Relaxed structures from a DFT study of these cases:
- RuO4 adsorbed on bare Ir(111)
- the reaction RuO4 → RuO3* + O* on bare Ir(111)

They can include metastable forms and reference structures, such as a clean host or a free molecule. Learned potentials proposed many of the starting structures, and made any amorphous part.

A slab (Ir64O4Ru), relaxed in r2SCAN+rVV10 with the first 32 atoms held:
69
Lattice="10.8437 0 0 -5.4218 9.3909 0 0 0 25" pbc="T T F"
Ir 0 1.565 6
Ir 2.711 1.565 6
Ir 5.422 1.565 6
Ir 8.133 1.565 6
Ir -1.356 3.913 6
Ir 1.356 3.913 6
Ir 4.066 3.913 6
Ir 6.777 3.913 6
Ir -2.711 6.261 6
Ir 0 6.261 6
Ir 2.711 6.261 6
Ir 5.422 6.261 6
Ir -4.066 8.608 6
Ir -1.356 8.608 6
Ir 1.356 8.608 6
Ir 4.066 8.608 6
Ir 1.356 0.783 8.214
Ir 4.066 0.783 8.214
Ir 6.777 0.783 8.214
Ir 9.488 0.783 8.214
Ir 0 3.13 8.214
Ir 2.711 3.13 8.214
Ir 5.422 3.13 8.214
Ir 8.133 3.13 8.214
Ir -1.356 5.478 8.214
Ir 1.356 5.478 8.214
Ir 4.066 5.478 8.214
Ir 6.777 5.478 8.214
Ir -2.711 7.826 8.214
Ir 0 7.826 8.214
Ir 2.711 7.826 8.214
Ir 5.422 7.826 8.214
Ir 4.064 2.349 10.382
Ir 6.775 2.347 10.388
Ir 9.486 2.349 10.383
Ir 1.352 2.359 10.377
Ir -2.712 4.698 10.388
Ir 0.002 4.721 10.417
Ir 2.703 4.72 10.416
Ir 5.417 4.698 10.387
Ir -1.335 7.037 10.418
Ir 1.355 7.044 10.433
Ir 4.041 7.038 10.416
Ir 6.775 7.044 10.382
Ir -2.706 9.388 10.376
Ir 0.015 9.376 10.418
Ir 2.69 9.376 10.417
Ir 5.411 9.388 10.376
Ir 0.006 1.562 12.562
Ir 2.706 1.562 12.562
Ir 5.407 1.59 12.56
Ir 8.147 1.591 12.56
Ir -1.371 3.888 12.56
Ir 1.355 3.866 12.555
Ir 4.082 3.889 12.56
Ir 6.777 3.913 12.569
Ir -0.047 6.234 12.647
Ir -2.739 6.261 12.56
Ir 5.451 6.259 12.56
Ir -4.066 8.614 12.562
Ir -1.398 8.633 12.555
Ir 4.107 8.632 12.555
Ir 1.355 8.663 12.647
Ir 2.761 6.232 12.651
O -0.064 6.217 14.604
O 2.777 6.223 14.609
O 1.362 8.686 14.605
Ru 1.355 7.044 15.405
O 1.344 7.048 17.073

A slab (Ir64O4Ru), relaxed in r2SCAN+rVV10 with the first 32 atoms held:
69
Lattice="10.8437 0 0 -5.4218 9.3909 0 0 0 25" pbc="T T F"
Ir 0 1.565 6
Ir 2.711 1.565 6
Ir 5.422 1.565 6
Ir 8.133 1.565 6
Ir -1.356 3.913 6
Ir 1.356 3.913 6
Ir 4.066 3.913 6
Ir 6.777 3.913 6
Ir -2.711 6.261 6
Ir 0 6.261 6
Ir 2.711 6.261 6
Ir 5.422 6.261 6
Ir -4.066 8.608 6
Ir -1.356 8.608 6
Ir 1.356 8.608 6
Ir 4.066 8.608 6
Ir 1.356 0.783 8.214
Ir 4.066 0.783 8.214
Ir 6.777 0.783 8.214
Ir 9.488 0.783 8.214
Ir 0 3.13 8.214
Ir 2.711 3.13 8.214
Ir 5.422 3.13 8.214
Ir 8.133 3.13 8.214
Ir -1.356 5.478 8.214
Ir 1.356 5.478 8.214
Ir 4.066 5.478 8.214
Ir 6.777 5.478 8.214
Ir -2.711 7.826 8.214
Ir 0 7.826 8.214
Ir 2.711 7.826 8.214
Ir 5.422 7.826 8.214
Ir 6.771 2.348 10.382
Ir 9.486 2.347 10.381
Ir 1.359 2.356 10.379
Ir 4.061 2.353 10.388
Ir -2.711 4.7 10.384
Ir -0.001 4.714 10.406
Ir 2.705 4.728 10.419
Ir 5.416 4.699 10.387
Ir -4.068 7.046 10.385
Ir -1.344 7.05 10.442
Ir 1.352 7.043 10.43
Ir 4.038 7.032 10.419
Ir -2.691 9.38 10.409
Ir -0.016 9.385 10.412
Ir 2.7 9.386 10.388
Ir 5.418 9.384 10.378
Ir 0.01 1.562 12.56
Ir 2.707 1.569 12.56
Ir 5.428 1.618 12.56
Ir 8.139 1.57 12.558
Ir -1.374 3.873 12.554
Ir 1.358 3.861 12.555
Ir 4.075 3.911 12.568
Ir 6.779 3.915 12.566
Ir -2.766 6.243 12.563
Ir -0.058 6.188 12.634
Ir 5.432 6.254 12.567
Ir -4.068 8.607 12.561
Ir 4.106 8.644 12.552
Ir 1.387 8.667 12.589
Ir 2.735 6.273 12.688
Ir -1.347 8.629 12.683
O 2.406 6.691 14.504
O -0.836 8.571 14.519
O -0.087 6.102 14.574
Ru 0.825 7.712 14.898
O 1.306 8.493 16.293

A slab (Ir64O4Ru), relaxed in r2SCAN+rVV10 with the first 32 atoms held:
69
Lattice="10.8437 0 0 -5.4218 9.3909 0 0 0 25" pbc="T T F"
Ir 0 1.565 6
Ir 2.711 1.565 6
Ir 5.422 1.565 6
Ir 8.133 1.565 6
Ir -1.356 3.913 6
Ir 1.356 3.913 6
Ir 4.066 3.913 6
Ir 6.777 3.913 6
Ir -2.711 6.261 6
Ir 0 6.261 6
Ir 2.711 6.261 6
Ir 5.422 6.261 6
Ir -4.066 8.608 6
Ir -1.356 8.608 6
Ir 1.356 8.608 6
Ir 4.066 8.608 6
Ir 1.356 0.783 8.214
Ir 4.066 0.783 8.214
Ir 6.777 0.783 8.214
Ir 9.488 0.783 8.214
Ir 0 3.13 8.214
Ir 2.711 3.13 8.214
Ir 5.422 3.13 8.214
Ir 8.133 3.13 8.214
Ir -1.356 5.478 8.214
Ir 1.356 5.478 8.214
Ir 4.066 5.478 8.214
Ir 6.777 5.478 8.214
Ir -2.711 7.826 8.214
Ir 0 7.826 8.214
Ir 2.711 7.826 8.214
Ir 5.422 7.826 8.214
Ir 5.42 0.009 10.385
Ir 4.064 2.347 10.391
Ir 6.773 2.348 10.39
Ir -1.363 2.364 10.417
Ir 1.357 2.365 10.417
Ir -0.001 4.683 10.355
Ir 2.717 4.69 10.383
Ir 5.42 4.694 10.39
Ir 8.124 4.69 10.384
Ir -4.05 7.028 10.421
Ir -1.35 7.038 10.389
Ir 1.344 7.037 10.392
Ir 4.043 7.028 10.42
Ir -2.69 9.38 10.421
Ir 2.684 9.38 10.421
Ir 5.419 9.386 10.39
Ir -0.003 6.228 12.437
Ir 0.001 1.55 12.571
Ir 2.709 1.562 12.572
Ir 5.422 1.604 12.568
Ir 8.134 1.564 12.572
Ir -1.371 3.866 12.611
Ir 1.371 3.866 12.613
Ir 4.09 3.899 12.571
Ir 6.754 3.899 12.57
Ir -2.75 6.272 12.616
Ir 2.751 6.272 12.62
Ir 5.422 6.263 12.571
Ir -4.072 8.612 12.569
Ir -1.35 8.64 12.632
Ir 1.351 8.641 12.634
Ir 4.07 8.611 12.569
O -1.354 5.561 14.1
O 1.373 5.555 14.104
O 0.006 8.124 14.224
Ru 0.01 6.451 15.225
O 0.017 6.489 16.871

A slab (Ir64O4Ru), relaxed in r2SCAN+rVV10 with the first 32 atoms held:
69
Lattice="10.8437 0 0 -5.4218 9.3909 0 0 0 25" pbc="T T F"
Ir 0 1.565 6
Ir 2.711 1.565 6
Ir 5.422 1.565 6
Ir 8.133 1.565 6
Ir -1.356 3.913 6
Ir 1.356 3.913 6
Ir 4.066 3.913 6
Ir 6.777 3.913 6
Ir -2.711 6.261 6
Ir 0 6.261 6
Ir 2.711 6.261 6
Ir 5.422 6.261 6
Ir -4.066 8.608 6
Ir -1.356 8.608 6
Ir 1.356 8.608 6
Ir 4.066 8.608 6
Ir 1.356 0.783 8.214
Ir 4.066 0.783 8.214
Ir 6.777 0.783 8.214
Ir 9.488 0.783 8.214
Ir 0 3.13 8.214
Ir 2.711 3.13 8.214
Ir 5.422 3.13 8.214
Ir 8.133 3.13 8.214
Ir -1.356 5.478 8.214
Ir 1.356 5.478 8.214
Ir 4.066 5.478 8.214
Ir 6.777 5.478 8.214
Ir -2.711 7.826 8.214
Ir 0 7.826 8.214
Ir 2.711 7.826 8.214
Ir 5.422 7.826 8.214
Ir 2.709 0 10.387
Ir 5.418 0 10.385
Ir 10.825 0.001 10.384
Ir 1.345 2.361 10.382
Ir 4.06 2.352 10.386
Ir 6.772 2.35 10.389
Ir 9.48 2.351 10.393
Ir -0.005 4.723 10.421
Ir 2.71 4.707 10.408
Ir 5.416 4.699 10.39
Ir 8.128 4.699 10.39
Ir -1.356 7.045 10.387
Ir 1.36 7.038 10.398
Ir 4.052 7.039 10.413
Ir 6.77 7.046 10.388
Ir 2.678 9.379 10.428
Ir -1.41 8.638 12.543
Ir 0 1.565 12.566
Ir 2.7 1.57 12.565
Ir 5.417 1.582 12.564
Ir 8.127 1.571 12.57
Ir -1.361 3.92 12.57
Ir 1.344 3.884 12.561
Ir 4.083 3.888 12.563
Ir 6.781 3.911 12.571
Ir 2.743 6.237 12.627
Ir -2.725 6.257 12.568
Ir 0.007 6.26 12.622
Ir 5.451 6.258 12.564
Ir -4.076 8.615 12.565
Ir 1.355 8.607 12.613
Ir 4.085 8.629 12.566
O 0.446 7.609 14.244
O 2.742 6.175 14.608
Ru 1.725 7.296 15.628
O 2.669 8.658 15.947
O 0.925 6.418 16.816

A slab (Ir64O4Ru), relaxed in r2SCAN+rVV10 with the first 32 atoms held:
69
Lattice="10.8437 0 0 -5.4218 9.3909 0 0 0 25" pbc="T T F"
Ir 0 1.565 6
Ir 2.711 1.565 6
Ir 5.422 1.565 6
Ir 8.133 1.565 6
Ir -1.356 3.913 6
Ir 1.356 3.913 6
Ir 4.066 3.913 6
Ir 6.777 3.913 6
Ir -2.711 6.261 6
Ir 0 6.261 6
Ir 2.711 6.261 6
Ir 5.422 6.261 6
Ir -4.066 8.608 6
Ir -1.356 8.608 6
Ir 1.356 8.608 6
Ir 4.066 8.608 6
Ir 1.356 0.783 8.214
Ir 4.066 0.783 8.214
Ir 6.777 0.783 8.214
Ir 9.488 0.783 8.214
Ir 0 3.13 8.214
Ir 2.711 3.13 8.214
Ir 5.422 3.13 8.214
Ir 8.133 3.13 8.214
Ir -1.356 5.478 8.214
Ir 1.356 5.478 8.214
Ir 4.066 5.478 8.214
Ir 6.777 5.478 8.214
Ir -2.711 7.826 8.214
Ir 0 7.826 8.214
Ir 2.711 7.826 8.214
Ir 5.422 7.826 8.214
Ir 2.703 0.004 10.383
Ir 5.415 0.021 10.398
Ir 8.134 -0.001 10.385
Ir 9.486 2.348 10.382
Ir 1.357 2.354 10.382
Ir 4.065 2.361 10.395
Ir 6.774 2.351 10.373
Ir 0.003 4.699 10.384
Ir 2.729 4.697 10.445
Ir 5.418 4.695 10.42
Ir 8.113 4.688 10.398
Ir -1.364 7.045 10.377
Ir 1.369 7.037 10.404
Ir 4.065 7.026 10.435
Ir 6.747 7.033 10.415
Ir 5.416 9.387 10.38
Ir 2.661 1.537 12.563
Ir 5.424 1.521 12.619
Ir 8.178 1.54 12.561
Ir -0.001 1.574 12.566
Ir -1.363 3.916 12.558
Ir 1.319 3.893 12.566
Ir 6.855 3.908 12.624
Ir -2.698 6.259 12.555
Ir -0.042 6.267 12.554
Ir 2.634 6.309 12.633
Ir -4.06 8.626 12.562
Ir -1.358 8.62 12.556
Ir 1.331 8.642 12.551
Ir 4.071 8.649 12.559
Ir 4.005 3.882 12.709
Ir 5.459 6.311 12.669
O 5.513 3.084 13.887
O 5.398 6.051 14.636
O 2.559 6.37 14.614
Ru 3.854 5.143 14.94
O 3.634 3.967 16.098

A slab (Ir64O4Ru), relaxed in r2SCAN+rVV10 with the first 32 atoms held:
69
Lattice="10.8437 0 0 -5.4218 9.3909 0 0 0 25" pbc="T T F"
Ir 0 1.565 6
Ir 2.711 1.565 6
Ir 5.422 1.565 6
Ir 8.133 1.565 6
Ir -1.356 3.913 6
Ir 1.356 3.913 6
Ir 4.066 3.913 6
Ir 6.777 3.913 6
Ir -2.711 6.261 6
Ir 0 6.261 6
Ir 2.711 6.261 6
Ir 5.422 6.261 6
Ir -4.066 8.608 6
Ir -1.356 8.608 6
Ir 1.356 8.608 6
Ir 4.066 8.608 6
Ir 1.356 0.783 8.214
Ir 4.066 0.783 8.214
Ir 6.777 0.783 8.214
Ir 9.488 0.783 8.214
Ir 0 3.13 8.214
Ir 2.711 3.13 8.214
Ir 5.422 3.13 8.214
Ir 8.133 3.13 8.214
Ir -1.356 5.478 8.214
Ir 1.356 5.478 8.214
Ir 4.066 5.478 8.214
Ir 6.777 5.478 8.214
Ir -2.711 7.826 8.214
Ir 0 7.826 8.214
Ir 2.711 7.826 8.214
Ir 5.422 7.826 8.214
Ir 2.698 0.033 10.415
Ir 8.125 0.002 10.378
Ir 10.84 0.003 10.385
Ir 4.055 2.34 10.389
Ir 6.777 2.347 10.376
Ir 1.35 2.374 10.415
Ir 9.483 2.353 10.378
Ir -2.709 4.701 10.377
Ir 0.029 4.684 10.427
Ir 2.715 4.693 10.399
Ir 5.423 4.708 10.388
Ir -1.35 7.04 10.404
Ir 1.38 7.024 10.427
Ir 4.041 7.035 10.415
Ir 6.743 7.038 10.415
Ir -0.004 9.386 10.377
Ir 4.214 3.828 12.525
Ir 4.058 8.66 12.55
Ir -0.049 1.548 12.55
Ir 5.452 1.527 12.561
Ir 8.124 1.57 12.568
Ir -1.396 3.912 12.563
Ir 6.826 3.906 12.56
Ir -2.737 6.262 12.563
Ir -0.061 6.296 12.559
Ir -4.071 8.611 12.569
Ir -1.37 8.63 12.563
Ir 1.335 8.644 12.562
Ir 2.712 1.56 12.654
Ir 1.267 3.852 12.715
Ir 5.427 6.263 12.652
Ir 2.719 6.369 12.716
O 2.171 2.766 14.247
O 1.663 5.302 14.189
O 4.111 6.13 14.248
Ru 3.351 4.328 14.719
O 4.166 3.852 16.082
